Relaxed structures: amorphous SiO2/HfO2 with an oxide layer of 75% Zr and 25% Te

Each slab has the added oxide between SiO2 below and HfO2 above. Learned potentials melted, quenched and relaxed it. DFT then relaxed only its middle, for up to 12 steps.

A slab (Hf24O112Si24Te2Zr6), relaxed in r2SCAN:
168
Lattice="10.5 0 0 0 10.5 0 0 0 30" pbc="T T F"
O 9.397 2.346 5.453
O 0.727 4.237 5.487
O 8.346 4.826 5.46
O 1.41 1.772 5.923
Si 9.644 3.925 5.855
O 10.32 10.194 5.944
O 3.377 3.662 6.131
O 6.551 6.678 6.067
Si 10.37 1.303 6.239
Si 1.814 3.294 6.333
O 2.364 9.515 6.448
Si 7.235 5.285 6.577
O 6.019 4.172 6.722
O 4.699 8.564 6.672
Si 0.819 9.331 6.899
O 4.219 6.012 6.992
Si 4.443 4.417 7.115
Si 5.361 7.169 7.059
O 0.429 7.787 7.228
O 9.6 4.135 7.442
Si 3.451 9.07 7.577
O 9.992 1.498 7.821
O 1.483 3.366 7.931
O 7.773 5.666 8.086
O 2.749 7.837 8.414
O 0.869 9.965 8.399
O 4.112 3.984 8.639
Si 0.24 4.218 8.561
Si 1.226 7.245 8.576
O 5.928 7.349 8.587
O 4.053 10.207 8.579
O 0.948 5.666 8.672
Si 10.428 0.563 9.074
O 8.977 10.252 9.057
Si 7.29 6.662 9.26
O 5.369 1.658 9.708
O 8.148 7.909 9.805
O 6.421 9.805 9.781
Si 5.008 0.078 9.861
O 9.926 3.989 9.933
Si 7.973 9.51 10.041
O 0.713 7.768 10.065
Si 3.955 4.268 10.21
O 7.553 5.542 10.432
O 7.641 2.833 10.474
O 0.241 0.95 10.57
O 3.468 5.803 10.63
Si 8.469 4.205 10.658
Si 6.094 2.536 10.865
O 5.368 3.976 10.916
O 2.753 3.501 11.013
O 4.426 10.364 11.381
O 8.486 10.042 11.496
Si 0.643 7.885 11.689
Si 9.952 0.196 11.828
Te 2.106 5.217 11.892
O 8.866 4.371 12.219
O 10.03 6.809 12.229
O 0.357 9.391 12.223
O 5.929 1.782 12.276
O 2.045 7.374 12.353
Si 4.801 0.692 12.778
O 9.815 1.396 12.848
Si 9.032 5.798 13.014
O 7.672 6.637 13.197
O 3.477 1.314 13.494
O 3.006 5.232 13.524
O 5.079 7.302 13.866
O 5.387 10.474 14.127
O 9.679 5.055 14.326
Zr 9.905 2.613 14.391
Si 6.552 6.896 14.359
Zr 3.076 7.157 14.395
O 2.549 9.347 14.881
O 0.563 0.954 15.11
O 6.578 5.455 15.149
O 8.278 2.19 15.199
O 1.086 6.955 15.162
Zr 3.843 0.625 15.362
O 7.227 7.957 15.42
O 0.513 3.535 15.878
Te 0.946 9.807 15.861
O 3.398 2.398 16.085
Hf 0.106 5.566 16.095
O 3.763 6.778 16.199
Si 6.936 5.112 16.675
Zr 7.154 1.677 16.779
O 5.537 0.498 16.942
O 6.705 3.574 16.998
O 2.141 0.131 17.067
O 8.555 5.486 17.052
O 8.427 0.022 17.179
O 1.716 5.22 17.182
Zr 7.193 8.8 17.194
Hf 2.049 3.14 17.265
Si 4.606 6.928 17.546
O 5.876 5.901 17.633
O 5.306 8.393 17.611
O 0.817 2.079 18.648
O 3.158 4.067 18.703
O 7.826 7.524 18.667
O 3.597 6.848 18.844
O 7.289 1.804 18.863
O 0.222 7.039 18.897
O 3.619 1.62 18.974
O 3.574 9.607 19.038
O 0.11 9.892 18.988
O 0.127 4.536 19.062
O 7.026 9.813 19.137
Hf 5.181 0.278 19.229
Zr 9.024 5.844 19.19
Hf 1.945 0.319 19.287
Hf 8.819 0.284 19.331
Hf 1.903 5.607 19.266
O 8.523 4.229 20.285
Hf 0.258 3.035 20.44
Hf 3.686 3.072 20.426
O 5.403 4.083 20.366
Hf 6.989 3.016 20.514
Hf 3.706 8.166 20.515
Hf 7.039 8.231 20.542
Hf 0.165 8.353 20.502
O 9.094 1.664 20.814
O 1.927 4.196 20.831
O 1.88 9.384 20.779
O 5.326 9.425 20.784
O 8.864 9.396 20.773
O 1.833 1.611 20.931
O 5.406 1.554 20.882
O 1.933 6.886 20.918
O 5.468 6.958 20.94
O 8.914 6.869 20.951
O 0.161 2.768 22.588
O 3.667 2.764 22.586
O 7.167 2.765 22.587
O 0.159 8.019 22.601
O 3.666 8.015 22.598
O 7.168 8.018 22.599
O 0.168 0.239 22.787
O 3.668 0.237 22.784
O 7.169 0.237 22.787
O 0.169 5.492 22.794
O 3.669 5.49 22.79
O 7.17 5.491 22.791
Hf 1.918 1.353 23.069
Hf 5.42 1.352 23.069
Hf 8.918 1.355 23.072
Hf 1.919 6.605 23.083
Hf 5.421 6.604 23.083
Hf 8.918 6.608 23.087
Hf 0.169 4.016 24.175
Hf 3.669 4.015 24.172
Hf 7.17 4.014 24.175
Hf 0.167 9.272 24.182
Hf 3.669 9.271 24.178
Hf 7.169 9.27 24.181
O 1.918 2.722 24.54
O 5.418 2.721 24.541
O 8.917 2.723 24.547
O 1.922 5.163 24.606
O 5.419 5.162 24.605
O 8.92 5.163 24.607
O 1.916 7.976 24.553
O 5.418 7.975 24.555
O 8.916 7.976 24.561
O 1.92 10.418 24.6
O 5.417 10.417 24.601
O 8.919 10.419 24.603

A slab (Hf24O112Si24Te2Zr6), relaxed in r2SCAN:
168
Lattice="10.5 0 0 0 10.5 0 0 0 29" pbc="T T F"
O 9.19 0.723 5.094
O 6.332 1.3 5.074
O 3.861 0.31 5.237
O 1.359 10.039 5.32
O 3.289 8.157 5.501
O 3.444 5.372 5.653
Si 7.74 1.018 5.848
Si 4.929 1.329 5.927
Si 2.856 9.693 5.883
Si 10.483 0.13 5.966
O 4.402 2.863 6.008
Si 3.821 6.833 6.28
O 5.456 6.79 6.297
Si 3.469 4.04 6.603
O 7.414 4.981 6.567
O 7.447 10.14 6.63
O 1.947 3.514 6.653
O 8.003 7.577 6.663
O 0.426 1.409 6.836
O 7.867 2.301 6.835
O 9.841 3.925 6.801
O 9.927 9.384 6.839
Si 6.879 6.454 6.992
Si 0.567 2.962 7.227
Si 8.284 3.799 7.262
Si 8.409 9.022 7.268
O 5.157 0.792 7.461
O 3.045 9.826 7.513
O 3.082 6.84 7.758
O 3.98 4.497 8.108
O 5.314 8.679 8.281
Si 4.472 10.071 8.287
O 6.716 6.516 8.611
O 0.556 2.949 8.845
O 8.104 3.951 8.854
O 8.279 9.181 8.86
Si 3.444 5.811 8.95
Si 5.724 7.546 9.391
O 4.28 0.001 9.816
O 2.154 5.439 9.823
O 4.461 6.677 9.892
O 2.915 2.271 9.958
Si 1.3 2.442 10.206
Si 7.53 4.421 10.256
Si 7.955 9.062 10.438
O 5.888 4.437 10.459
O 8.319 5.762 10.609
O 6.53 8.275 10.58
O 0.823 0.986 10.831
Si 3.897 1.248 10.764
O 9.106 8.19 11.162
O 7.898 10.482 11.244
O 5.252 1.943 11.275
O 1.104 3.63 11.327
Si 1.527 5.21 11.303
O 7.659 3.279 11.45
O 0.238 6.189 11.535
Si 9.194 6.647 11.61
Si 6.018 3.299 11.665
O 1.74 8.905 11.771
Si 1.574 0.005 11.953
O 3.08 0.671 12.035
O 2.523 5.756 12.447
Si 7.59 0.18 12.83
O 5.417 3.827 13.072
O 8.563 6.48 13.088
Zr 2.106 7.567 13.259
O 6.387 9.646 13.26
O 0.907 0.186 13.411
O 7.433 1.635 13.489
O 8.737 9.947 13.848
O 3.603 8.471 14.218
O 7.601 4.401 14.346
O 10.323 4.911 14.37
Si 8.81 5.499 14.359
O 0.492 7.921 14.437
Si 5.968 4.442 14.46
Te 1.746 2.352 14.671
O 5.401 5.886 14.779
O 3.331 1.333 14.98
Te 7.29 9.005 14.958
Zr 0.16 9.847 15.146
O 2.335 6.36 15.286
Zr 7.343 2.093 15.506
Zr 3.885 9.995 15.538
O 6.524 0.147 15.644
O 0.625 1.268 15.69
O 5.743 3.4 15.718
O 8.874 6.393 15.708
Zr 0.403 6.135 15.917
O 2.014 3.615 16.033
Zr 4.106 6.704 16.021
O 2.038 9.403 16.118
O 8.936 2.893 16.17
O 5.261 8.478 16.226
O 8.95 9.308 16.189
O 4.136 5.205 17.474
O 0.218 4.92 17.623
O 0.393 7.504 17.701
O 3.886 10.211 17.717
O 7.034 2.198 17.759
O 7.284 4.756 17.888
O 3.632 7.637 17.931
O 3.757 2.541 17.963
O 7.247 7.579 18.036
O 0.214 10.046 17.96
O 0.297 2.419 18.103
Hf 1.954 3.547 18.08
Hf 9.006 3.585 18.065
Hf 5.528 3.686 18.086
O 7.225 10.039 18.065
Hf 1.984 8.995 18.179
Hf 5.568 8.916 18.304
Hf 8.936 8.961 18.262
Hf 3.788 1.101 19.416
O 2.084 5.123 19.381
Hf 7.313 6.15 19.41
Hf 0.286 6.272 19.381
Hf 3.799 6.253 19.427
Hf 0.255 0.974 19.466
Hf 7.208 1.022 19.45
O 5.479 5.088 19.632
O 9.107 5.119 19.578
O 2.083 10.414 19.602
O 5.432 10.394 19.743
O 8.995 10.398 19.734
O 5.532 2.443 19.845
O 8.878 2.413 19.791
O 9.133 7.631 19.843
O 2.055 2.406 19.891
O 5.429 7.631 19.883
O 1.948 7.664 19.865
O 0.258 1.261 21.536
O 3.755 1.262 21.538
O 7.257 1.261 21.537
O 0.259 6.512 21.54
O 3.756 6.511 21.541
O 7.254 6.513 21.541
O 0.256 3.783 21.729
O 3.756 3.784 21.734
O 7.257 3.784 21.732
O 0.256 9.033 21.732
O 3.759 9.036 21.73
O 7.255 9.033 21.735
Hf 2.005 2.665 22.022
Hf 5.506 2.666 22.022
Hf 9.006 2.665 22.021
Hf 2.007 7.916 22.024
Hf 5.505 7.914 22.027
Hf 9.006 7.915 22.026
Hf 0.257 0 23.118
Hf 3.758 0 23.119
Hf 0.257 5.249 23.119
Hf 3.755 5.249 23.122
Hf 7.256 5.249 23.12
Hf 7.257 10.499 23.12
O 2.005 1.289 23.494
O 5.507 1.284 23.489
O 9.006 1.285 23.49
O 2.003 4.098 23.548
O 9.007 4.096 23.549
O 2.006 6.54 23.497
O 5.503 6.535 23.497
O 9.006 6.536 23.494
O 2.008 9.35 23.547
O 5.507 4.094 23.551
O 5.505 9.343 23.556
O 9.007 9.346 23.552

A slab (Hf24O112Si24Te2Zr6), relaxed in r2SCAN:
168
Lattice="10.5 0 0 0 10.5 0 0 0 29" pbc="T T F"
O 3.067 4.83 5.193
O 5.625 4.54 5.313
O 4.667 7.1 5.261
O 2.52 8.545 5.388
O 5.421 1.825 5.573
O 1.335 2.779 5.602
O 0.708 10.421 5.645
Si 4.436 5.567 5.707
O 0.04 7.7 5.722
O 4.965 9.688 5.705
O 9.241 5.176 5.833
Si 4.02 8.399 5.997
O 3.071 0.876 6.094
O 7.597 3.036 6.072
Si 1.106 8.886 6.105
Si 1.522 1.25 6.208
Si 5.995 3.208 6.177
Si 2.011 4.146 6.235
Si 4.64 0.647 6.339
Si 10.241 6.297 6.5
O 1.077 5.396 6.689
Si 8.636 4.002 6.802
O 4.352 5.691 7.327
O 9.753 3.099 7.543
O 2.792 3.655 7.588
O 3.855 8.33 7.627
O 5.402 3.393 7.702
O 1.316 8.785 7.732
O 1.115 1.322 7.753
O 5.012 0.699 7.923
O 9.558 6.74 7.92
O 6.622 7.44 7.938
O 7.817 4.798 7.959
Si 4.153 4.334 8.186
Si 10.461 2.067 8.561
Si 2.661 8.774 8.649
Si 8.626 5.834 8.888
O 9.44 0.985 9.239
Si 4.194 0.792 9.347
Si 6.92 8.01 9.323
O 2.968 10.228 9.29
O 7.667 9.468 9.448
O 4.033 4.94 9.702
O 0.631 2.898 9.751
O 3.669 2.25 9.912
O 2.721 7.699 9.876
O 9.527 4.962 9.992
O 8.023 6.86 10.01
Si 8.585 0.035 10.224
O 1.226 5.716 10.253
O 5.201 0.395 10.53
Si 0.584 4.216 10.644
O 5.817 7.939 10.587
Te 3.001 6.067 10.819
O 7.59 0.954 11.161
O 9.473 9.708 11.31
O 2.16 3.88 11.433
Si 3.375 2.756 11.482
O 7.164 4.719 11.733
Si 6.164 0.532 11.788
Zr 8.685 5.841 11.86
O 10.185 4.064 12.045
O 4.595 3.535 12.209
Si 6.133 8.129 12.156
O 2.88 1.399 12.282
O 7.774 7.913 12.395
O 5.846 9.653 12.604
Si 8.996 9.091 12.754
O 5.846 1.508 13.06
Hf 6.473 3.563 13.144
O 5.255 7.132 13.057
O 0.505 1.733 13.292
Si 10.124 3.094 13.386
O 10.187 8.249 13.38
Si 1.956 1.023 13.611
O 8.549 2.701 13.63
O 8.22 10.189 13.641
O 8.871 5.685 13.744
O 1.72 9.989 13.984
O 0.495 3.974 14.464
Zr 4.782 0.602 14.731
O 6.502 4.596 14.734
O 3.004 1.567 14.812
Te 4.477 7.264 14.942
O 4.561 9.142 14.89
Hf 0.601 8.679 15.191
Zr 8.488 0.87 15.288
Zr 7.976 5.94 15.499
O 6.276 1.419 15.7
O 2.376 7.681 15.709
O 9.915 10.203 15.662
O 6.215 7.27 15.792
O 9.466 7.437 15.849
O 9.758 2.336 15.99
Si 0.027 3.804 15.991
O 9.416 4.842 16.409
O 1.103 3.61 17.2
O 8.06 0.71 17.446
O 0.787 8.761 17.442
O 4.211 0.819 17.513
O 4.318 3.339 17.527
O 7.637 6.04 17.631
O 4.263 6.137 17.579
O 4.364 8.615 17.601
O 7.77 3.198 17.731
O 0.872 6.255 17.75
O 7.76 8.539 17.72
O 0.857 1.074 17.814
Zr 6.001 2.173 17.821
Hf 2.573 7.462 17.819
Hf 2.637 2.153 17.934
Zr 9.588 7.445 17.913
Hf 6.027 7.452 18.013
Hf 9.527 2.087 18.067
Hf 7.797 4.701 19.149
Hf 4.298 4.778 19.095
Hf 0.836 10.03 19.131
Hf 4.306 10.002 19.111
Hf 7.817 9.962 19.136
Hf 0.87 4.864 19.154
O 2.525 3.61 19.329
O 9.698 3.64 19.313
O 2.531 8.898 19.314
O 6.106 0.922 19.449
O 6.003 3.641 19.357
O 9.624 8.9 19.382
O 6.035 8.905 19.482
O 2.659 0.928 19.596
O 9.497 0.865 19.649
O 6.029 6.145 19.605
O 9.51 6.126 19.573
O 2.604 6.156 19.597
O 0.818 5.006 21.263
O 4.315 5.004 21.264
O 7.815 5.005 21.262
O 0.817 10.256 21.261
O 4.315 10.254 21.262
O 7.817 10.255 21.259
O 0.818 2.283 21.456
O 4.317 2.282 21.456
O 7.816 2.281 21.455
O 0.817 7.532 21.456
O 4.317 7.53 21.459
O 7.818 7.531 21.455
Hf 2.566 1.169 21.746
Hf 6.066 1.169 21.745
Hf 9.567 1.169 21.744
Hf 2.566 6.418 21.748
Hf 6.067 6.418 21.747
Hf 9.567 6.418 21.747
Hf 0.818 3.754 22.845
Hf 4.317 3.753 22.847
Hf 7.817 3.753 22.846
Hf 0.817 9.005 22.846
Hf 4.318 9.004 22.846
Hf 7.818 9.004 22.843
O 2.564 5.049 23.222
O 6.066 5.05 23.221
O 9.567 5.047 23.219
O 2.565 10.299 23.219
O 6.068 10.299 23.219
O 9.565 10.298 23.216
O 2.568 2.607 23.27
O 6.067 2.608 23.27
O 9.566 2.607 23.269
O 2.567 7.857 23.271
O 6.068 7.859 23.269
O 9.567 7.857 23.271

A slab (Hf24O112Si24Te2Zr6), relaxed in r2SCAN:
168
Lattice="10.5 0 0 0 10.5 0 0 0 29" pbc="T T F"
O 4.816 9.271 5.018
O 5.303 1.534 5.144
O 2.946 6.941 5.241
O 7.318 10.379 5.229
O 1.127 8.597 5.332
O 5.71 4.229 5.445
Si 5.718 0.02 5.591
O 1.994 0.681 5.661
O 5.503 6.865 5.726
Si 4.252 7.87 5.734
O 0.053 6.23 5.808
O 7.854 5.862 5.944
Si 1.434 7.113 5.927
O 9.991 10.393 5.935
Si 5.011 2.874 6.026
O 3.381 3.003 5.992
O 0.699 2.908 6.101
Si 8.499 0.38 6.241
O 8.59 2.023 6.219
Si 6.28 5.552 6.232
Si 1.025 9.971 6.16
Si 2.096 2.129 6.417
Si 9.253 5.872 6.776
Si 9.8 2.844 6.949
O 5.594 0.103 7.215
O 3.852 8.416 7.2
O 9.397 4.352 7.315
O 1.685 7.072 7.546
O 5.571 2.79 7.571
O 1.512 9.627 7.69
O 8.112 10.235 7.684
O 6.005 5.307 7.833
O 2.183 1.842 8.022
O 9.069 6.907 8.04
Si 2.499 8.381 8.082
O 10.091 1.973 8.285
Si 6.66 10.375 8.396
Si 5.738 3.947 8.71
Si 0.968 1.661 9.155
O 6.238 9.134 9.306
O 6.857 1.13 9.441
O 4.361 4.085 9.53
O 7.041 3.919 9.642
O 2.841 8.266 9.627
Si 9.047 6.92 9.651
O 0.791 0.174 9.861
O 10.095 8.129 9.996
O 9.313 5.363 10.101
O 1.178 2.677 10.393
O 7.659 7.293 10.42
Si 7.945 1.254 10.639
O 8.905 2.598 10.646
Si 8.331 4.146 10.584
Si 10.268 9.646 10.574
O 8.841 10.402 10.607
Si 6.436 8.345 10.702
O 5.074 7.491 10.89
Si 3.929 4.576 11.019
O 3.065 5.954 10.979
Si 3.443 7.543 10.957
O 3.202 3.392 11.797
O 5.372 4.725 11.755
Si 1.71 2.76 11.96
O 7.206 1.381 12.072
O 7.947 4.438 12.124
O 6.672 9.178 12.056
O 0.247 9.324 12.127
O 2.899 8.442 12.161
O 1.859 1.223 12.494
O 0.918 3.782 12.938
Te 6.277 5.748 13.011
Zr 2.343 9.996 13.316
Zr 6.224 0.057 13.546
Zr 8.196 2.72 13.501
O 4.279 0.078 13.629
Te 9.783 8.405 13.63
O 4.5 6.284 13.687
O 0.047 6.766 13.728
O 9.77 1.622 13.868
O 6.547 4.353 14.222
O 6.964 1.644 14.561
O 0.546 9.434 14.582
O 9.169 4.145 14.783
Zr 0.691 4.64 14.811
Si 3.693 6.791 15.007
O 3.295 8.38 14.979
O 6.058 9.371 15.207
O 2.248 0.446 15.313
O 2.307 5.998 15.347
Hf 0.198 0.925 15.477
O 7.594 6.781 15.452
O 1.412 3.007 15.669
O 4.589 1.614 15.941
Hf 7.713 4.872 15.947
Hf 4.069 10.084 15.921
O 9.048 0.13 16.096
O 4.684 6.478 16.28
O 6.053 3.793 16.631
Hf 6.306 7.834 16.601
O 0.194 5.486 16.79
Si 5.747 2.195 16.929
Zr 2.614 2.059 17.169
O 4.765 8.918 17.415
O 6.826 1.202 17.511
O 0.638 1.396 17.501
Hf 1.81 6.498 17.54
O 8.442 4.114 17.55
O 3.204 0.242 17.698
Hf 8.429 10.37 17.932
O 3.017 5.062 18
O 7.411 8.67 18.009
O 4.614 2.703 18.099
Hf 4.993 4.912 18.091
O 6.494 6.271 18.086
O 10.18 9.205 18.104
Hf 9.708 4.952 18.744
O 2.375 8.099 18.66
O 0.518 6.519 19.117
Hf 3.893 9.336 19.201
O 2.41 2.376 19.253
Hf 0.365 1.535 19.535
O 0.053 3.457 19.525
O 9.05 0.758 19.614
Hf 7.185 7.417 19.793
Zr 0.227 8.514 19.768
O 5.307 8.168 19.93
O 5.038 4.403 20.007
O 4.813 0.539 20.072
Hf 4.157 2.461 20.094
O 8.424 5.686 20.088
O 1.496 10.333 20.172
O 8.753 8.496 20.252
O 3.394 1.534 21.784
O 6.889 1.531 21.785
O 10.394 1.53 21.79
O 3.396 6.784 21.792
O 6.891 6.78 21.794
O 10.391 6.78 21.794
O 3.388 4.257 21.986
O 6.89 4.256 21.986
O 10.394 4.253 21.985
O 3.39 9.508 21.989
O 6.892 9.503 21.984
O 10.391 9.504 21.981
Hf 1.64 0.12 22.271
Hf 5.143 0.118 22.272
Hf 8.641 0.119 22.271
Hf 1.641 5.369 22.279
Hf 5.14 5.37 22.279
Hf 8.643 5.37 22.276
Hf 3.391 2.781 23.371
Hf 6.889 2.783 23.369
Hf 10.392 2.784 23.372
Hf 3.391 8.034 23.376
Hf 6.892 8.032 23.376
Hf 10.392 8.036 23.373
O 1.649 1.488 23.744
O 5.143 1.488 23.743
O 8.634 1.491 23.741
O 1.647 6.741 23.748
O 8.643 6.74 23.75
O 1.639 3.928 23.804
O 5.137 3.928 23.8
O 8.643 3.93 23.797
O 5.141 6.737 23.753
O 1.637 9.181 23.798
O 5.143 9.178 23.797
O 8.642 9.181 23.797

A slab (Hf24O112Si24Te2Zr6), relaxed in r2SCAN:
168
Lattice="10.5 0 0 0 10.5 0 0 0 29" pbc="T T F"
O 3.835 1.949 5.12
O 5.42 7.312 5.119
O 4.566 9.791 5.202
O 7.179 9.641 5.28
O 4.214 4.76 5.367
O 2.009 0.063 5.553
O 0.617 8.298 5.61
O 9.753 10.49 5.612
O 0.619 5.64 5.746
O 2.869 7.014 5.658
Si 5.799 8.831 5.685
Si 3.579 0.453 5.763
Si 4.319 6.324 5.862
O 7.817 1.751 5.969
Si 3.627 3.347 5.966
Si 8.202 0.136 6.092
O 2.006 3.444 6.144
Si 0.658 9.84 6.108
Si 1.352 7.005 6.206
O 9.778 3.491 6.254
Si 0.667 4.243 6.576
Si 8.435 2.931 6.954
O 3.978 0.544 7.341
O 5.976 8.555 7.278
O 4.425 3.103 7.362
O 7.401 4.099 7.477
O 4.625 6.351 7.465
O 0.725 9.852 7.717
O 8.092 10.269 7.687
O 1.272 7.04 7.84
Si 4.677 1.736 8.2
O 0.771 4.534 8.175
O 8.822 2.155 8.321
Si 5.634 7.336 8.291
O 6.238 1.427 8.524
Si 1.091 8.511 8.643
Si 7.788 0.97 8.735
O 6.863 6.361 8.741
Si 7.024 4.76 8.98
O 2.559 8.891 9.161
O 3.106 5.056 9.491
O 3.831 1.765 9.559
O 5.604 4.168 9.559
Si 1.513 4.693 9.592
O 4.986 7.939 9.597
O 0.082 8.264 9.887
O 8.068 4.521 10.231
Si 3.68 8.602 10.246
O 7.961 0.713 10.307
O 1.413 3.298 10.429
Si 4.352 4.671 10.457
O 0.831 5.837 10.478
O 4.184 9.948 10.91
Si 4.108 1.029 10.977
Si 0.043 7.121 11.065
O 5.601 1.468 11.357
O 4.958 5.809 11.434
O 9.042 6.608 11.401
O 3.145 7.625 11.408
O 3.75 3.671 11.597
Si 7.162 1.121 11.666
Si 2.304 2.917 11.728
Si 8.484 5.114 11.717
O 2.765 1.375 11.828
O 7.543 2.504 12.403
Si 4.287 6.95 12.362
O 9.657 4.244 12.51
O 0.687 7.6 12.458
O 5.362 8.079 12.679
O 7.386 10.377 12.652
O 7.309 5.278 12.845
O 1.498 3.308 13.061
Si 10.449 3.305 13.57
O 4.747 0.682 13.7
O 9.943 1.72 13.717
Zr 6.46 3.547 13.697
O 3.533 6.468 13.704
Hf 6.114 9.456 13.773
Zr 1.508 7.073 14.189
O 4.615 3.639 14.603
O 7.893 3.988 14.949
O 7.083 8.131 14.893
O 10.035 6.727 14.998
O 0.036 3.721 15.138
Zr 7.962 6.068 15.223
O 9.672 9.749 15.232
O 6.562 1.84 15.258
O 2.016 5.466 15.28
Te 10.41 0.956 15.44
Te 4.785 1.24 15.476
O 6.013 5.843 15.531
O 1.597 8.339 15.692
O 5.255 9.846 15.694
Zr 4.043 5.226 15.757
O 9.046 1.527 16.509
O 4.031 7.298 16.542
Hf 10.089 8.201 16.479
Hf 0.851 4.653 16.714
Hf 7.743 3.076 16.845
Zr 6.059 8.126 16.761
O 8.588 4.996 17.049
O 8.23 7.421 16.952
O 2.84 4.172 17.212
O 5.891 3.31 17.455
O 0.679 6.543 17.622
Hf 2.614 8.173 17.722
O 0.567 9.341 17.856
O 0.657 3.149 18.05
O 6.573 9.569 17.999
O 6.073 6.545 18.161
O 3.821 9.468 18.437
O 8.094 2.966 18.816
Zr 8.088 6.103 18.794
O 4.23 1.793 19.082
Hf 2.708 3.091 19.137
O 3.038 6.77 19.069
O 9.276 7.732 19.437
Hf 5.913 2.998 19.459
Hf 5.439 10.039 19.538
O 9.469 0.841 19.614
O 9.603 5.037 19.592
Hf 10.023 2.739 19.689
O 4.264 4.355 19.672
Hf 0.685 6.369 19.711
Hf 10.194 9.552 19.693
Hf 4.901 6.295 19.755
O 1.457 1.72 20.082
O 6.715 4.98 20.089
O 6.526 1.167 20.162
O 1.586 4.639 20.164
O 6.021 8.188 20.203
O 1.293 8.306 20.159
O 0.119 2.983 21.777
O 5.364 2.999 21.776
O 0.123 6.486 21.779
O 5.368 6.489 21.776
O 0.116 9.992 21.772
O 5.366 9.987 21.769
O 2.643 2.993 21.976
O 7.893 2.993 21.971
O 2.646 6.49 21.972
O 7.898 6.487 21.965
O 2.643 9.992 21.964
O 7.89 9.988 21.975
Hf 1.528 1.241 22.258
Hf 6.78 1.241 22.258
Hf 1.53 4.741 22.263
Hf 6.777 4.742 22.261
Hf 1.53 8.242 22.256
Hf 6.779 8.236 22.257
Hf 4.114 2.993 23.362
Hf 9.364 2.988 23.36
Hf 4.115 6.492 23.361
Hf 9.363 6.487 23.359
Hf 4.114 9.991 23.352
Hf 9.366 9.988 23.357
O 0.157 1.236 23.731
O 5.406 1.243 23.724
O 0.157 4.737 23.733
O 5.408 4.744 23.736
O 0.157 8.243 23.726
O 5.408 8.242 23.728
O 2.967 1.239 23.783
O 8.217 1.242 23.785
O 2.966 4.744 23.793
O 8.216 4.741 23.787
O 2.967 8.245 23.783
O 8.217 8.234 23.785
